Relaxed structures from a DFT study of Mo(HF)NF2 adsorbed on Mo/N-terminated β-Mo2N(001)

They can include metastable forms and reference structures, such as a clean host or a free molecule. Learned potentials proposed many of the starting structures, and made any amorphous part.

A slab (F3HMo73N37), relaxed in rev-vdW-DF2 with the first 72 atoms held:
114
Lattice="12.0037 0 0 -3.0009 9.0027 0 0 0 27.5" pbc="T T F"
Mo 1.511 1.5 6
Mo 7.512 1.5 6
Mo -1.49 4.501 6
Mo 4.511 4.501 6
Mo 1.51 7.502 6
Mo 7.512 7.502 6
N 0.01 0 6.094
N 6.012 0 6.094
N 3.011 3.001 6.094
N 9.013 3.001 6.094
N 0.01 6.002 6.094
N 6.012 6.002 6.094
Mo 4.511 1.5 6.189
Mo 10.513 1.5 6.189
Mo 1.511 4.501 6.189
Mo 7.512 4.501 6.189
Mo -1.49 7.502 6.189
Mo 4.511 7.502 6.189
Mo 3.011 0 7.997
Mo 9.013 0 7.997
Mo 0.01 3.001 7.997
Mo 6.012 3.001 7.997
Mo 3.011 6.002 7.997
Mo 9.013 6.002 7.997
N 1.511 1.5 8.091
N 7.512 1.5 8.091
N -1.49 4.501 8.091
N 4.511 4.501 8.091
N 1.51 7.502 8.091
N 7.512 7.502 8.091
Mo 0.01 0 8.185
Mo 6.012 0 8.185
Mo 3.011 3.001 8.185
Mo 9.013 3.001 8.185
Mo 0.01 6.002 8.185
Mo 6.012 6.002 8.185
Mo 4.511 1.5 9.993
Mo 10.513 1.5 9.993
Mo 1.511 4.501 9.993
Mo 7.512 4.501 9.993
Mo -1.49 7.502 9.993
Mo 4.511 7.502 9.993
N 3.011 0 10.088
N 9.013 0 10.088
N 0.01 3.001 10.088
N 6.012 3.001 10.088
N 3.011 6.002 10.088
N 9.013 6.002 10.088
Mo 1.511 1.5 10.182
Mo 7.512 1.5 10.182
Mo -1.49 4.501 10.182
Mo 4.511 4.501 10.182
Mo 1.51 7.502 10.182
Mo 7.512 7.502 10.182
Mo 0.01 0 11.99
Mo 6.012 0 11.99
Mo 3.011 3.001 11.99
Mo 9.013 3.001 11.99
Mo 0.01 6.002 11.99
Mo 6.012 6.002 11.99
N 4.511 1.5 12.084
N 10.513 1.5 12.084
N 1.511 4.501 12.084
N 7.512 4.501 12.084
N -1.49 7.502 12.084
N 4.511 7.502 12.084
Mo 3.011 0 12.178
Mo 9.013 0 12.178
Mo 0.01 3.001 12.178
Mo 6.012 3.001 12.178
Mo 3.011 6.002 12.178
Mo 9.013 6.002 12.178
N 6.017 0 14.049
N 3.026 2.986 14.046
N 0.006 0.008 14.054
Mo 1.493 1.495 14.12
N 9.003 3.017 14.056
N 0.02 5.998 14.058
N 6.01 6.007 14.059
Mo 1.509 7.482 14.117
Mo 4.557 1.535 14.246
Mo 7.507 1.503 14.16
Mo -1.482 4.526 14.158
Mo 1.51 4.478 14.25
Mo 4.525 4.488 14.156
Mo -1.515 7.481 14.23
Mo 7.527 7.521 14.159
Mo 10.506 1.518 14.251
Mo 7.479 4.478 14.255
Mo 4.511 7.501 14.262
Mo 6.036 0.013 16.042
Mo 0.012 3.011 15.961
Mo 3.018 3.033 16.036
Mo 6.02 3.002 15.979
Mo 8.998 2.975 16.048
Mo 3.023 6.004 15.963
Mo 9.031 6.034 16.017
Mo 0.005 8.99 16.049
Mo 6.013 9.001 15.973
Mo -0.103 6.041 16.122
Mo 5.987 5.98 16.055
Mo -2.942 8.9 16.129
N 1.478 1.558 16.227
N 1.569 7.458 16.222
N 7.508 1.498 16.348
N 4.522 4.481 16.347
N 10.473 4.462 16.296
N 7.456 7.486 16.286
Mo -1.344 7.666 18.072
N -0.111 8.873 18.083
F -0.111 5.987 18.29
F 9.031 8.869 18.257
H -1.363 5.572 19.468
F 9.898 6.117 19.736

A slab (F3HMo73N37), relaxed in rev-vdW-DF2 with the first 72 atoms held:
114
Lattice="12.0037 0 0 -3.0009 9.0027 0 0 0 27.5" pbc="T T F"
Mo 1.511 1.5 6
Mo 7.512 1.5 6
Mo -1.49 4.501 6
Mo 4.511 4.501 6
Mo 1.51 7.502 6
Mo 7.512 7.502 6
N 0.01 0 6.094
N 6.012 0 6.094
N 3.011 3.001 6.094
N 9.013 3.001 6.094
N 0.01 6.002 6.094
N 6.012 6.002 6.094
Mo 4.511 1.5 6.189
Mo 10.513 1.5 6.189
Mo 1.511 4.501 6.189
Mo 7.512 4.501 6.189
Mo -1.49 7.502 6.189
Mo 4.511 7.502 6.189
Mo 3.011 0 7.997
Mo 9.013 0 7.997
Mo 0.01 3.001 7.997
Mo 6.012 3.001 7.997
Mo 3.011 6.002 7.997
Mo 9.013 6.002 7.997
N 1.511 1.5 8.091
N 7.512 1.5 8.091
N -1.49 4.501 8.091
N 4.511 4.501 8.091
N 1.51 7.502 8.091
N 7.512 7.502 8.091
Mo 0.01 0 8.185
Mo 6.012 0 8.185
Mo 3.011 3.001 8.185
Mo 9.013 3.001 8.185
Mo 0.01 6.002 8.185
Mo 6.012 6.002 8.185
Mo 4.511 1.5 9.993
Mo 10.513 1.5 9.993
Mo 1.511 4.501 9.993
Mo 7.512 4.501 9.993
Mo -1.49 7.502 9.993
Mo 4.511 7.502 9.993
N 3.011 0 10.088
N 9.013 0 10.088
N 0.01 3.001 10.088
N 6.012 3.001 10.088
N 3.011 6.002 10.088
N 9.013 6.002 10.088
Mo 1.511 1.5 10.182
Mo 7.512 1.5 10.182
Mo -1.49 4.501 10.182
Mo 4.511 4.501 10.182
Mo 1.51 7.502 10.182
Mo 7.512 7.502 10.182
Mo 0.01 0 11.99
Mo 6.012 0 11.99
Mo 3.011 3.001 11.99
Mo 9.013 3.001 11.99
Mo 0.01 6.002 11.99
Mo 6.012 6.002 11.99
N 4.511 1.5 12.084
N 10.513 1.5 12.084
N 1.511 4.501 12.084
N 7.512 4.501 12.084
N -1.49 7.502 12.084
N 4.511 7.502 12.084
Mo 3.011 0 12.178
Mo 9.013 0 12.178
Mo 0.01 3.001 12.178
Mo 6.012 3.001 12.178
Mo 3.011 6.002 12.178
Mo 9.013 6.002 12.178
N -0.004 0.017 14.047
N 3.015 2.991 14.048
N -0.001 6.007 14.048
Mo 1.526 1.51 14.126
N 9.011 3.003 14.052
Mo -1.483 4.52 14.123
Mo 4.504 4.478 14.134
N 6.019 5.999 14.059
Mo 1.495 7.485 14.13
N 3.024 8.992 14.054
Mo 7.52 1.496 14.164
Mo 1.521 4.511 14.221
Mo 7.497 7.514 14.161
Mo 4.517 1.477 14.254
Mo 10.47 1.47 14.252
Mo 7.509 4.5 14.265
Mo -1.49 7.529 14.252
Mo 4.545 7.525 14.253
Mo 6.03 0.007 16.048
Mo 9.011 0.003 15.979
Mo 6.014 3.005 15.972
Mo 8.982 2.988 16.045
Mo 2.998 5.976 16.014
Mo 9.001 6.001 15.965
Mo 0.011 8.995 15.964
Mo 9.005 8.971 16.037
Mo 0.026 3.026 16.083
Mo 2.955 3.101 16.124
Mo 0.119 5.953 16.123
Mo 6.021 6.023 16.058
N 1.535 1.443 16.235
N 10.448 4.541 16.231
N 7.514 1.494 16.349
N 4.564 4.503 16.256
N 1.536 7.538 16.257
N 7.498 7.518 16.348
N 0.165 3.168 18.094
Mo 1.4 4.391 18.066
F 2.994 3.118 18.228
F 0.14 5.996 18.227
H 3.186 6.149 18.496
F 2.789 5.763 19.332

A slab (F3HMo73N37), relaxed in rev-vdW-DF2 with the first 72 atoms held:
114
Lattice="12.0037 0 0 -3.0009 9.0027 0 0 0 27.5" pbc="T T F"
Mo 1.511 1.5 6
Mo 7.512 1.5 6
Mo -1.49 4.501 6
Mo 4.511 4.501 6
Mo 1.51 7.502 6
Mo 7.512 7.502 6
N 0.01 0 6.094
N 6.012 0 6.094
N 3.011 3.001 6.094
N 9.013 3.001 6.094
N 0.01 6.002 6.094
N 6.012 6.002 6.094
Mo 4.511 1.5 6.189
Mo 10.513 1.5 6.189
Mo 1.511 4.501 6.189
Mo 7.512 4.501 6.189
Mo -1.49 7.502 6.189
Mo 4.511 7.502 6.189
Mo 3.011 0 7.997
Mo 9.013 0 7.997
Mo 0.01 3.001 7.997
Mo 6.012 3.001 7.997
Mo 3.011 6.002 7.997
Mo 9.013 6.002 7.997
N 1.511 1.5 8.091
N 7.512 1.5 8.091
N -1.49 4.501 8.091
N 4.511 4.501 8.091
N 1.51 7.502 8.091
N 7.512 7.502 8.091
Mo 0.01 0 8.185
Mo 6.012 0 8.185
Mo 3.011 3.001 8.185
Mo 9.013 3.001 8.185
Mo 0.01 6.002 8.185
Mo 6.012 6.002 8.185
Mo 4.511 1.5 9.993
Mo 10.513 1.5 9.993
Mo 1.511 4.501 9.993
Mo 7.512 4.501 9.993
Mo -1.49 7.502 9.993
Mo 4.511 7.502 9.993
N 3.011 0 10.088
N 9.013 0 10.088
N 0.01 3.001 10.088
N 6.012 3.001 10.088
N 3.011 6.002 10.088
N 9.013 6.002 10.088
Mo 1.511 1.5 10.182
Mo 7.512 1.5 10.182
Mo -1.49 4.501 10.182
Mo 4.511 4.501 10.182
Mo 1.51 7.502 10.182
Mo 7.512 7.502 10.182
Mo 0.01 0 11.99
Mo 6.012 0 11.99
Mo 3.011 3.001 11.99
Mo 9.013 3.001 11.99
Mo 0.01 6.002 11.99
Mo 6.012 6.002 11.99
N 4.511 1.5 12.084
N 10.513 1.5 12.084
N 1.511 4.501 12.084
N 7.512 4.501 12.084
N -1.49 7.502 12.084
N 4.511 7.502 12.084
Mo 3.011 0 12.178
Mo 9.013 0 12.178
Mo 0.01 3.001 12.178
Mo 6.012 3.001 12.178
Mo 3.011 6.002 12.178
Mo 9.013 6.002 12.178
N 0.014 -0.001 14.046
N 0.015 6.001 14.05
N 6.019 6 14.031
N 6.008 0.015 14.064
Mo 7.464 1.518 14.13
N 3.007 3.015 14.065
N 9.02 2.994 14.057
Mo 1.525 7.513 14.13
Mo 7.534 7.476 14.055
Mo 1.482 1.524 14.159
Mo 10.574 1.554 14.235
Mo -1.483 4.491 14.159
Mo 1.453 4.452 14.241
Mo 4.513 4.534 14.181
Mo 4.497 7.461 14.236
Mo 4.524 1.512 14.269
Mo 7.492 4.479 14.268
Mo -1.49 7.493 14.255
Mo 0.053 0.022 16.043
Mo 2.978 0.016 15.965
Mo 0.003 3.006 15.991
Mo 5.993 3.005 15.999
Mo 9.025 3.005 16.049
Mo -0.03 5.963 16.045
Mo 9.025 6.003 15.958
Mo 3.014 2.985 16.055
Mo 5.995 6 16.097
Mo 3.014 6.082 16.084
Mo 3.144 8.89 16.12
Mo 6.001 8.954 16.091
N 1.364 7.535 16.222
N 7.594 7.476 16.172
N 7.483 1.576 16.263
N 4.481 4.5 16.327
N 1.497 1.539 16.356
N 10.508 4.474 16.357
N 3.605 7.346 17.533
F 6.055 6.276 18.207
Mo 5.142 8.087 18.18
F 7.84 0.698 19.274
F 6.84 8.512 19.843
H 9.246 0.267 19.967

A slab (F3HMo73N37), relaxed in rev-vdW-DF2 with the first 72 atoms held:
114
Lattice="12.0037 0 0 -3.0009 9.0027 0 0 0 27.5" pbc="T T F"
Mo 1.511 1.5 6
Mo 7.512 1.5 6
Mo -1.49 4.501 6
Mo 4.511 4.501 6
Mo 1.51 7.502 6
Mo 7.512 7.502 6
N 0.01 0 6.094
N 6.012 0 6.094
N 3.011 3.001 6.094
N 9.013 3.001 6.094
N 0.01 6.002 6.094
N 6.012 6.002 6.094
Mo 4.511 1.5 6.189
Mo 10.513 1.5 6.189
Mo 1.511 4.501 6.189
Mo 7.512 4.501 6.189
Mo -1.49 7.502 6.189
Mo 4.511 7.502 6.189
Mo 3.011 0 7.997
Mo 9.013 0 7.997
Mo 0.01 3.001 7.997
Mo 6.012 3.001 7.997
Mo 3.011 6.002 7.997
Mo 9.013 6.002 7.997
N 1.511 1.5 8.091
N 7.512 1.5 8.091
N -1.49 4.501 8.091
N 4.511 4.501 8.091
N 1.51 7.502 8.091
N 7.512 7.502 8.091
Mo 0.01 0 8.185
Mo 6.012 0 8.185
Mo 3.011 3.001 8.185
Mo 9.013 3.001 8.185
Mo 0.01 6.002 8.185
Mo 6.012 6.002 8.185
Mo 4.511 1.5 9.993
Mo 10.513 1.5 9.993
Mo 1.511 4.501 9.993
Mo 7.512 4.501 9.993
Mo -1.49 7.502 9.993
Mo 4.511 7.502 9.993
N 3.011 0 10.088
N 9.013 0 10.088
N 0.01 3.001 10.088
N 6.012 3.001 10.088
N 3.011 6.002 10.088
N 9.013 6.002 10.088
Mo 1.511 1.5 10.182
Mo 7.512 1.5 10.182
Mo -1.49 4.501 10.182
Mo 4.511 4.501 10.182
Mo 1.51 7.502 10.182
Mo 7.512 7.502 10.182
Mo 0.01 0 11.99
Mo 6.012 0 11.99
Mo 3.011 3.001 11.99
Mo 9.013 3.001 11.99
Mo 0.01 6.002 11.99
Mo 6.012 6.002 11.99
N 4.511 1.5 12.084
N 10.513 1.5 12.084
N 1.511 4.501 12.084
N 7.512 4.501 12.084
N -1.49 7.502 12.084
N 4.511 7.502 12.084
Mo 3.011 0 12.178
Mo 9.013 0 12.178
Mo 0.01 3.001 12.178
Mo 6.012 3.001 12.178
Mo 3.011 6.002 12.178
Mo 9.013 6.002 12.178
N 3.036 2.986 14.043
N 9.006 3.014 14.049
N 0.004 0.006 14.054
Mo 1.528 1.475 14.086
Mo -1.51 4.533 14.15
N 0.016 6 14.057
N 6.019 6.002 14.059
N 3.014 8.994 14.066
Mo 7.5 1.513 14.154
Mo 7.459 4.448 14.239
Mo 1.523 4.475 14.237
Mo 4.513 4.497 14.158
Mo -1.466 7.514 14.234
Mo 1.477 7.517 14.178
Mo 7.539 7.526 14.183
Mo 4.544 1.514 14.259
Mo 10.519 1.496 14.258
Mo 4.519 7.494 14.265
Mo 0.003 3.023 15.939
Mo 9.016 2.938 16.041
Mo 6.004 2.997 15.981
Mo 3.055 3.056 16.037
Mo 3.018 6.003 15.969
Mo 6.007 5.996 16.05
Mo 8.98 5.988 16.046
Mo 5.986 8.995 15.987
Mo 0.058 6.024 16.104
Mo -2.878 8.931 16.124
Mo -0.103 8.97 16.073
Mo 3.05 9 16.062
N 1.512 1.636 16.159
N 7.494 1.514 16.349
N 10.498 4.441 16.275
N 1.572 7.525 16.305
N 7.448 7.544 16.31
N 4.538 4.521 16.357
N -1.488 8.657 17.749
Mo -1.509 6.934 18.042
F 8.772 5.918 18.216
F 0.27 5.942 18.338
H -0.39 5.759 19.985
F -1.244 6.101 20.247
